Relaxed structures: Ba2ScBiO6

In Ba2ScBiO6, a fraction x of the Ba atoms was replaced by Sr. Every composition used one cell of 10 atoms with 2 of these sites, and the atoms and the lattice relaxed.

Ba2ScBiO6 (R-3), relaxed in SOGGA (VASP):
{"group": "R-3", "cell": {"a": 5.897, "c": 14.404}, "sites": [["Ba", "6c", 0, 0, 0.25], ["Bi", "3a", 0, 0, 0], ["O", "18f", 0.0009, 0.4751, 0.2497], ["Sc", "3b", 0, 0, 0.5]]}

BaSrScBiO6 (R3), relaxed in SOGGA (VASP):
{"group": "R3", "cell": {"a": 5.86, "c": 14.226}, "sites": [["Ba", "3a", 0, 0, 0.75], ["Bi", "3a", 0, 0, 0.9996], ["O", "9b", 0, 0.4368, 0.2495], ["O", "9b", 0.1234, 0.7897, 0.0842], ["Sc", "3a", 0, 0, 0.5], ["Sr", "3a", 0, 0, 0.2494]]}

BaSrScBiO6 (R3), relaxed in r2SCAN (GPAW):
{"group": "R3", "cell": {"a": 5.884, "c": 14.33}, "sites": [["Ba", "3a", 0, 0, 0.7499], ["Bi", "3a", 0, 0, 0.9997], ["O", "9b", 0.0013, 0.5354, 0.7504], ["O", "9b", 0.1123, 0.3348, 0.5834], ["Sc", "3a", 0, 0, 0.4998], ["Sr", "3a", 0, 0, 0.2493]]}

Sr2ScBiO6 (R-3), relaxed in SOGGA (VASP):
{"group": "R-3", "cell": {"a": 5.818, "c": 14.023}, "sites": [["Bi", "3a", 0, 0, 0], ["O", "18f", 0.0001, 0.5701, 0.7508], ["Sc", "3b", 0, 0, 0.5], ["Sr", "6c", 0, 0, 0.2496]]}
